Relaxed structures: amorphous Ti50La41Hf9 oxide

A learned potential made each cell by melting and quenching, and DFT then relaxed it at 0 K.

A cell of the glass, with its volume free (Hf3La14O63Ti18), relaxed in r2SCAN+rVV10:
98
Lattice="10.9787 0 0 0 10.9787 0 0 0 10.9787" pbc="T T T"
O 5.352 1.398 0.066
O 10.91 2.768 0.333
La 10.002 0.494 0.521
Ti 9.59 4.023 0.827
O 8.043 5.303 0.84
O 10.747 5.415 0.765
Ti 5.112 8.82 0.793
Ti 6.805 0.638 0.898
O 4.587 5.054 0.891
O 6.54 7.763 0.941
O 8.047 2.183 1.059
O 2.781 1.309 1.167
La 9.098 7.532 1.172
La 2.064 6.224 1.373
O 3.71 8.015 1.56
O 5.469 10.23 1.889
O 8.128 10.418 1.924
La 4.333 2.689 2.006
O 2.458 4.09 2.169
La 2.356 10.331 2.269
O 0.214 7.967 2.45
La 5.999 6.035 2.504
O 0.277 0.408 2.551
O 9.572 3.425 2.635
O 6.348 1.373 2.685
La 0.857 2.761 2.872
Ti 7.91 2.516 2.971
O 8.041 6.86 3.176
O 6.98 3.93 3.516
Hf 6.836 10.369 3.521
O 3.597 1.039 3.765
O 2.192 6.702 3.754
Ti 0.771 7.712 4.138
O 8.236 1.151 4.254
O 4.858 4.968 4.365
O 5.921 8.491 4.389
O 1.491 9.393 4.46
O 8.283 9.449 4.631
La 10.302 10.734 4.588
O 1.095 4.425 4.873
Hf 7.957 7.508 5.013
O 0.396 1.846 5.083
O 10.078 7.463 5.076
O 5.933 10.87 5.318
Ti 4.256 1.164 5.413
O 5.754 2.293 5.373
Hf 6.349 4.271 5.572
O 8.501 4.961 5.556
La 3.125 5.733 5.633
O 2.946 2.497 5.896
O 6.385 6.41 6.025
Ti 5.141 9.107 5.985
O 3.622 10.377 6.027
Ti 7.48 1.144 6.128
Ti 1.093 3.183 6.078
O 1.247 7.592 6.369
O 3.715 7.993 6.506
Ti 2.047 9.4 6.467
O 9.25 0.564 6.627
O 0.73 10.675 6.573
O 7.69 2.843 6.872
Ti 10.409 7.286 6.995
O 8.476 7.63 7.034
O 4.871 4.176 7.103
Ti 9.017 4.34 7.106
O 10.479 3.043 7.315
O 2.098 4.372 7.42
O 6.109 8.683 7.491
O 6.948 0.339 7.623
Ti 10.903 1.045 7.6
Ti 3.561 3.054 7.653
O 10.368 5.62 7.731
O 4.408 1.43 7.817
Ti 6.73 6.859 7.866
O 7.521 5.094 7.967
O 10.535 8.637 8.162
O 1.532 1.883 8.3
O 2.089 9.582 8.391
La 8.379 9.665 8.584
La 6.458 2.073 9.045
O 5.256 6.314 8.958
La 3.403 7.771 8.99
O 10.342 0.285 9.08
La 0.747 4.13 9.361
O 7.806 7.08 9.521
O 3.695 3.23 9.601
O 9.152 4.076 9.804
Ti 0.537 9.174 9.785
La 3.083 0.637 9.857
Ti 7.727 5.238 9.971
O 2.772 5.656 9.982
O 6.278 4.142 10.094
Ti 4.461 4.868 10.085
O 4.455 9.486 10.195
O 7.664 0.261 10.288
O 1.307 7.721 10.348
O 9.812 9.184 10.646
O 1.288 10.413 10.957

A cell of the glass, with its volume free (Hf3La16O66Ti18), relaxed in r2SCAN+rVV10:
103
Lattice="11.3298 0 0 0 11.3298 0 0 0 11.3298" pbc="T T T"
O 11.039 5.398 0.085
O 9.518 2.844 0.217
O 9.452 10.812 0.177
O 4.956 3.431 0.499
Ti 4.529 6.875 0.466
O 1.616 10.289 0.492
O 1.933 4.27 0.778
O 10.714 8.463 0.835
O 6.379 6.56 0.912
O 3.224 8.088 0.87
Ti 1.162 8.561 1.06
La 5.396 0.945 1.245
O 3.007 1.932 1.331
La 8.918 7.09 1.366
O 6.256 9.935 1.464
Ti 3.48 3.753 1.591
O 4.188 5.679 1.942
Ti 0.485 5.166 1.969
Ti 9.339 10.996 1.966
O 1.277 6.733 2.139
O 7.856 0.624 2.441
La 1.821 0.22 2.472
O 10.118 5.485 2.544
Ti 5.925 6.307 2.774
O 9.017 9.366 2.763
O 10.77 0.348 2.891
O 1.285 9.275 2.884
O 4.046 11.105 2.963
O 5.97 2.446 3.107
O 5.178 7.857 3.101
O 7.634 6.793 3.257
O 3.565 3.555 3.465
O 0.946 4.097 3.494
O 8.954 2.819 3.725
La 2.927 7.846 3.696
La 6.849 9.393 3.839
Ti 7.588 1.694 4.051
O 5.737 5.143 4.285
O 6.195 0.214 4.529
Ti 5.304 3.409 4.513
La 8.884 5.107 4.535
La 10.7 9.134 4.594
Ti 4.403 0.049 4.771
Ti 2.333 4.268 4.755
O 2.561 1.091 4.867
La 10.805 1.874 4.871
O 2.86 5.907 5.052
O 8.701 0.792 5.331
O 4.301 9.692 5.379
O 6.818 2.954 5.487
O 9.634 7.132 5.456
O 1.334 8.185 5.47
O 6.251 7.953 5.665
O 8.585 9.479 5.776
O 0.054 11.051 5.766
O 3.944 3.633 5.928
O 1.387 3.299 6.155
O 10.007 3.978 6.301
O 4.598 1.177 6.379
Ti 2.945 1.939 6.423
O 7.489 5.681 6.461
Hf 8.099 7.63 6.645
La 5.083 5.952 6.66
Ti 8.353 11.076 6.864
Ti 5.226 9.123 7.062
Ti 1.798 7.871 7.16
O 6.659 10.361 7.223
O 3.653 7.722 7.279
O 10.847 1.785 7.415
Ti 11.274 3.499 7.613
La 7.834 3.661 7.645
Hf 0.451 11.26 7.732
O 2.223 0.995 7.831
O 7.874 1.259 7.891
O 1.088 6.421 7.878
O 6.243 7.774 8.05
O 9.709 10.599 8.128
O 1.17 9.373 8.158
O 4.315 10.128 8.23
La 5.503 0.817 8.633
O 8.772 7.436 8.562
O 6.169 5.22 8.86
O 9.79 3.754 8.968
O 4.095 2.992 9.106
O 1.106 3.632 9.065
O 0.274 0.451 9.713
Hf 7.103 6.95 9.683
O 6.71 2.782 9.75
La 9.2 1.161 9.94
La 10.406 8.947 9.86
Ti 5.323 3.901 10.024
La 1.703 5.689 10.022
La 3.129 9.523 10.105
La 2.138 1.824 10.273
O 6.844 11.25 10.445
O 4.081 5.762 10.465
O 1.223 7.954 10.49
O 5.456 8.302 10.534
O 4.018 0.336 10.57
Ti 9.683 4.369 10.715
O 8.31 5.576 10.721
O 8.109 8.434 10.838
Ti 6.709 9.603 11.149

A cell of the glass, with its volume free (Hf4La14O65Ti18), relaxed in r2SCAN+rVV10:
101
Lattice="11.028 0 0 0 11.028 0 0 0 11.028" pbc="T T T"
O 5.44 1.498 0.284
O 3.118 2.582 0.329
O 10.229 10.686 0.353
O 2.734 6.914 0.515
O 2.719 9.397 0.59
O 8.103 1.156 0.708
O 5.465 8.269 0.751
O 5.709 3.901 0.884
O 8.432 3.802 1.108
O 0.325 8.354 1.058
O 0.626 4.856 1.22
La 6.114 10.513 1.353
Ti 3.95 8.092 1.65
O 8.245 9.709 1.593
Ti 4.495 2.484 1.679
La 6.729 6.181 1.738
La 1.236 10.419 2.047
Ti 9.309 0.436 2.116
O 10.816 1.391 2.058
O 9.03 7.284 2.192
O 3.095 1.017 2.292
O 3.578 3.918 2.361
O 4.444 6.565 2.513
La 1.27 3.083 2.682
La 0.21 6.483 2.796
Ti 8.506 3.497 2.894
O 4.424 9.538 2.925
O 5.446 1.531 3.094
Ti 8.486 8.74 3.228
O 8.328 1.682 3.337
O 1.817 8.237 3.316
O 10.04 10.209 3.336
O 10.017 4.262 3.389
O 6.817 7.917 3.388
O 7.185 4.587 3.518
O 7.145 10.396 3.801
Ti 3.856 0.806 3.971
O 1.442 5.045 4.254
La 3.785 5.055 4.37
O 3.034 2.335 4.533
Hf 5.71 9.117 4.586
O 2.369 10.718 4.627
O 0.374 2.086 4.8
Hf 6.939 1.252 4.948
O 9.259 8.29 4.899
Ti 2.393 8.876 4.872
O 5.16 0.022 5.256
O 5.458 3.348 5.295
O 5.74 6.047 5.409
O 3.966 8.148 5.353
Ti 6.894 4.681 5.493
O 8.069 3.018 5.656
La 10.364 4.075 5.762
Ti 1.77 1.841 5.918
O 8.518 5.772 5.862
La 10.185 10.389 5.91
O 8.134 0.237 6.175
O 6.855 8.622 6.2
O 1.251 8.672 6.285
Ti 8.358 7.52 6.436
O 1.012 0.502 6.89
O 3.599 4.561 6.878
O 3.555 1.668 6.997
O 6.302 1.757 7.079
Ti 4.779 2.964 7.1
O 1.203 3.106 7.143
O 0.298 5.632 7.3
O 6.649 4.37 7.454
La 4.858 6.947 7.465
O 9.727 8.295 7.467
O 9.697 2.839 7.708
Ti 7.849 2.816 7.756
Ti 1.962 4.871 7.813
O 4.745 9.073 7.933
Hf 0.554 7.545 7.957
La 2.872 10.345 7.965
La 6.561 10.516 8.04
O 2.497 6.652 8.149
O 7.398 6.976 8.071
O 10.191 0.23 8.515
Ti 0.264 1.726 8.543
O 4.633 3.137 9.065
O 7.664 1.55 9.21
Ti 7.118 5.653 9.244
O 1.386 9.003 9.158
O 4.563 0.208 9.341
O 1.983 1.256 9.257
O 7.97 3.945 9.479
O 1.707 4.335 9.48
O 5.417 5.89 9.708
Ti 3.738 1.725 9.811
O 8.053 10.051 9.817
O 0.042 6.94 9.861
Ti 9.217 0.483 10.102
O 10.472 2.182 10.107
La 10.378 4.586 10.411
O 8.094 6.267 10.689
Ti 1.581 8.12 10.816
Hf 7.104 2.709 10.92
La 3.57 4.889 10.913
La 9.252 8.346 10.873

A cell of the glass, with its volume free (Hf3La14O63Ti18), relaxed in r2SCAN+rVV10:
98
Lattice="10.9007 0 0 0 10.9007 0 0 0 10.9007" pbc="T T T"
O 4.173 10.559 -0.001
O 5.963 2.445 0.088
O 8.973 1.954 0.432
La 0.551 8.049 0.369
O 6.697 6.885 0.497
O 9.053 8.157 0.481
La 4.685 8.314 0.479
O 3.487 4.192 0.678
O 0.854 5.302 0.658
Ti 7.267 1.185 0.765
La 3.705 1.618 1.139
La 6.041 4.651 1.138
Hf 10.293 0.583 1.284
Ti 2.624 5.596 1.314
O 1.503 0.685 1.724
O 2.559 8.769 1.847
O 8.46 10.801 1.822
O 5.806 0.423 1.968
O 4.276 6.422 1.991
La 10.038 4.381 2.054
O 10.865 9.732 2.301
O 7.219 2.789 2.404
O 10.621 7.078 2.489
O 8.123 5.521 2.631
O 10.376 2.07 2.834
La 8.729 8.675 2.835
Ti 1.706 10.163 2.923
O 4.461 3.061 3.025
O 5.012 8.742 3.049
O 2.205 6.092 3.189
Ti 3.36 7.68 3.317
O 3.435 0.16 3.37
Ti 5.227 10.584 3.478
Ti 6.127 2.803 3.78
O 5.988 4.716 4.106
Ti 0.506 6.797 4.117
O 10.854 5.079 4.172
Ti 7.52 5.695 4.281
O 7.185 7.426 4.296
O 2.015 8.535 4.276
Ti 10.891 1.755 4.53
O 6.881 9.932 4.51
O 0.909 0.06 4.707
O 5.661 1.161 4.655
O 1.549 2.689 4.699
La 3.758 4.675 4.819
O 9.255 0.411 4.914
O 4.249 7.059 4.89
O 10.184 8.126 4.935
Ti 5.684 8.362 5.119
O 7.46 2.71 5.286
Ti 7.472 0.685 5.37
O 4.52 9.688 5.576
O 8.717 5.386 5.652
La 3.198 1.013 5.847
O 9.956 2.787 5.902
O 1.414 6.43 5.92
Hf 10.349 9.918 6.023
O 4.24 3.084 6.27
La 0.811 4.277 6.391
Ti 8.446 3.73 6.54
O 6.023 7.733 6.792
La 2.806 8.076 6.824
O 6.553 4.888 6.98
O 8.688 9.265 6.964
O 7.306 0.706 7.102
La 9.528 7.111 7.244
O 1.659 2.291 7.374
O 0.46 8.757 7.439
O 2.479 10.371 7.511
O 10.688 0.326 7.556
O 3.99 6.045 7.685
O 9.894 4.709 7.913
Ti 5.949 6.169 7.964
O 7.952 3.068 8.137
O 4.815 0.5 8.182
La 5.657 2.67 8.278
La 6.725 9.644 8.26
Ti 0.923 10.228 8.745
O 1.523 4.773 8.796
O 7.544 7.104 8.791
La 9.24 1.402 9.006
O 4.603 8.775 8.98
Ti 1.769 2.54 9.084
Ti 3.648 10.402 9.149
O 3.536 3.118 9.311
Hf 3.434 5.147 9.407
O 10.363 6.766 9.484
O 2.101 0.823 9.642
Ti 10.625 4.91 9.612
O 5.502 5.142 9.557
O 1.995 9.038 9.648
O 0.088 2.956 9.881
O 7.346 0.253 10.076
O 10.639 10.576 10.302
Ti 8.29 6.792 10.525
O 2.945 6.657 10.686
O 8.97 5.044 10.798

A cell of the glass, with its volume free (Hf3La16O66Ti18), relaxed in r2SCAN+rVV10:
103
Lattice="11.278 0 0 0 11.278 0 0 0 11.278" pbc="T T T"
O 8.662 7.084 0.011
La 3.165 6.203 0.08
La 10.748 3.485 0.16
O 6.21 5.794 0.228
Hf 2.831 0.646 0.281
O 6.447 8.862 0.572
Ti 8.028 5.482 0.705
O 6.332 2.652 0.847
O 9.528 1.446 0.956
O 1.23 1.881 0.975
Ti 5.841 10.465 0.983
O 10.629 9.96 1.107
Ti 7.651 1.53 1.348
O 9.831 5.178 1.501
O 1.636 7.835 1.467
O 2.235 10.325 1.459
La 10.486 7.642 1.629
O 3.714 1.776 1.817
O 1.42 4.605 1.782
O 4.147 7.242 1.876
O 6.888 0.077 2.251
Ti 2.37 2.834 2.326
O 4.684 10.006 2.347
La 11.194 0.373 2.43
O 7.469 5.42 2.505
La 6.269 7.577 2.646
Hf 3.071 8.755 2.716
O 7.694 2.41 2.974
La 5.738 3.802 3.05
O 8.679 8.024 3.151
O 3.211 4.089 3.511
Ti 1.546 5.333 3.49
O 1.56 1.895 3.678
O 0.125 6.534 3.666
O 10.029 2.47 3.756
La 9.491 4.985 3.809
O 1.82 9.495 4.179
O 2.679 6.715 4.273
O 4.571 8.527 4.349
O 5.653 6.11 4.425
La 5.392 0.039 4.458
O 0.637 4.142 4.562
Ti 8.376 2.223 4.744
O 5.162 2.317 4.679
O 0.029 0.317 4.912
Ti 8.801 8.162 4.946
Ti 0.151 2.316 5.037
O 7.68 0.642 5.137
O 7.704 3.861 5.098
Ti 4.234 6.979 5.266
Ti 1.696 10.848 5.407
O 3.148 0.575 5.547
O 8.779 6.471 5.53
O 10.31 8.955 5.474
O 7.54 9.3 5.641
La 3.302 3.037 5.829
La 0.988 7.631 5.94
O 9.794 2.029 6.236
O 4.432 5.271 6.406
La 9.373 10.892 6.547
O 1.058 2.285 6.645
La 6.891 5.491 6.629
O 4.924 10.236 6.556
O 1.683 5.291 6.873
O 1.54 9.87 6.913
O 3.267 7.467 6.962
Ti 6.349 9.464 7.193
O 6.169 7.66 7.33
O 10.235 4.217 7.558
Ti 3.414 5.805 7.892
O 11.129 6.938 7.901
Ti 10.814 2.245 7.962
O 7.448 10.952 7.974
O 3.704 3.665 8.187
O 7.312 3.788 8.214
O 10.713 0.455 8.286
Ti 0.477 5.184 8.271
La 3.201 10.224 8.547
O 8.251 6.154 8.708
Ti 8.881 4.271 8.938
O 5.567 1.545 8.984
O 5.531 9.656 9.016
O 0.776 3.231 9.162
O 8.928 9.036 9.162
O 4.663 6.039 9.254
Ti 6.339 0.088 9.422
O 9.623 2.509 9.404
O 2.059 5.451 9.36
Hf 9.849 7.298 9.432
Ti 2.614 3.213 9.532
O 2.875 1.42 9.668
La 6.495 7.555 9.835
O 10.519 5.318 9.893
La 5.78 3.659 10.06
O 2.844 8.472 10.264
La 9.778 10.887 10.342
O 1.422 10.75 10.364
O 0.001 8.154 10.598
O 8.247 4.093 10.803
O 7.382 0.201 10.976
O 4.637 11.121 10.992
O 3.456 3.799 11.054
Ti 1.469 9.126 11.233

A cell of the glass, with its volume free (Hf3La14O63Ti18), relaxed in r2SCAN+rVV10:
98
Lattice="10.9731 0 0 0 10.9731 0 0 0 10.9731" pbc="T T T"
O 4.504 1.524 0.058
La 4.656 3.819 0.235
O 3.462 5.836 0.325
O 0.805 8.691 0.331
O 1.728 0.575 0.38
O 3.656 8.444 0.383
O 0.435 3.771 0.802
O 7.086 7.159 0.839
O 6.994 10.928 0.86
O 9.13 9.233 1.175
La 3.859 10.601 1.485
Ti 7.282 5.43 1.625
Ti 3.216 7.063 1.561
Hf 10.689 5.473 1.703
O 8.825 4.531 1.818
O 3.154 3.166 1.934
La 7.588 2.014 2.22
O 6.12 4.08 2.22
O 1.476 6.535 2.157
La 0.836 1.9 2.305
Hf 0.613 8.693 2.501
O 0.083 10.599 2.462
O 10.019 7.237 2.686
La 7.4 8.58 2.67
O 2.622 8.816 2.86
O 5.276 9.587 3.019
O 5.347 1.444 3.158
O 4.129 6.702 3.181
O 2.731 0.884 3.266
O 7.035 6.189 3.374
Ti 3.594 2.489 3.455
O 9.721 2.223 3.639
O 7.538 10.923 3.707
O 10.705 5.001 3.823
Ti 6.13 4.671 4.146
Ti 5.772 0.049 4.239
O 1.891 3.172 4.163
Ti 4.089 8.363 4.296
O 7.48 3.452 4.455
O 4.543 3.8 4.547
O 0.169 8.704 4.505
Ti 9.405 3.822 4.623
La 2.279 5.522 4.64
Ti 10.058 6.964 4.576
O 8.591 8.169 4.739
La 9.693 10.605 4.752
O 5.861 8.058 4.962
O 4.179 10.151 5.22
O 8.812 5.714 5.413
Ti 7.195 7.013 5.616
O 3.018 7.695 5.578
O 6.148 5.439 5.844
O 6.02 0.767 5.936
O 0.304 6.649 5.958
La 1.395 2.357 6.234
O 10.069 3.403 6.215
O 0.249 0.27 6.326
O 2.537 4.478 6.632
O 3.465 1.478 6.775
La 5.598 3.028 6.884
La 1.241 8.961 6.949
O 8.662 10.28 6.925
Ti 4.562 10.887 6.873
O 7.687 7.626 7.224
La 9.851 5.611 7.603
O 5.659 9.471 7.735
O 7.682 2.818 8.015
Ti 7.475 9.377 7.956
O 3.212 10.029 8.002
La 9.558 1.183 8.28
O 5.211 1.13 8.48
La 3.285 5.453 8.523
O 10.644 7.823 8.52
O 0.69 2.337 8.652
O 5.084 4.039 8.803
O 7.907 5.594 8.833
O 2.36 7.694 8.987
O 0.867 5.411 9.073
O 0.708 10.475 9.094
O 5.323 7.066 9.24
O 7.586 10.966 9.181
La 2.808 1.2 9.261
Hf 4.174 8.726 9.344
Ti 7.792 3.767 9.545
O 9.604 3.629 9.611
O 7.819 8.53 9.704
O 2.518 3.517 9.925
Ti 0.691 3.753 9.905
Ti 6.989 6.791 9.91
Ti 0.627 7.305 9.884
Ti 6.015 0.864 10.079
O 4.993 10.23 10.288
O 9.714 0.422 10.678
O 7.052 2.422 10.747
O 6.769 5.012 10.818
Ti 0.367 10.458 10.814
Ti 8.29 10.103 10.88
O 10.413 6.393 10.966
